Relaxed crystal structures

Al2MoO6 (P42/mnm), relaxed in r2SCAN:
{"group": "P4_2/mnm", "cell": {"a": 4.487, "c": 8.572}, "sites": [["Al", "4e", 0, 0, 0.336], ["Mo", "2a", 0, 0, 0], ["O", "4f", 0.305, 0.305, 0], ["O", "8j", 0.3019, 0.3019, 0.3338]]}

CaAl2O4 (P63), relaxed in r2SCAN:
{"group": "P6_3", "cell": {"a": 8.744, "c": 8.096}, "sites": [["Ca", "2a", 0, 0, 0.261], ["Ca", "2b", "1/3", "2/3", 0.2577], ["Ca", "2b", "1/3", "2/3", 0.69], ["Al", "6c", 0.3392, 0.0207, 0.0559], ["Al", "6c", 0.342, 0.0278, 0.4491], ["O", "6c", 0.553, 0.0984, 0.9739], ["O", "6c", 0.2245, 0.1111, 0.9576], ["O", "6c", 0.2091, 0.7919, 0.0839], ["O", "6c", 0.3837, 0.1215, 0.2517]]}

Al4TiO8 (C2/m), relaxed in r2SCAN:
{"group": "C2/m", "cell": {"a": 11.724, "b": 2.935, "c": 9.248, "beta": 123.82}, "sites": [["Al", "4i", 0.238, 0, 0.6323], ["Al", "4i", 0.4631, 0, 0.2892], ["Ti", "2a", 0, 0, 0], ["O", "4i", 0.1047, 0, 0.6846], ["O", "4i", 0.1702, 0, 0.2259], ["O", "4i", 0.3564, 0, 0.5435], ["O", "4i", 0.439, 0, 0.0834]]}
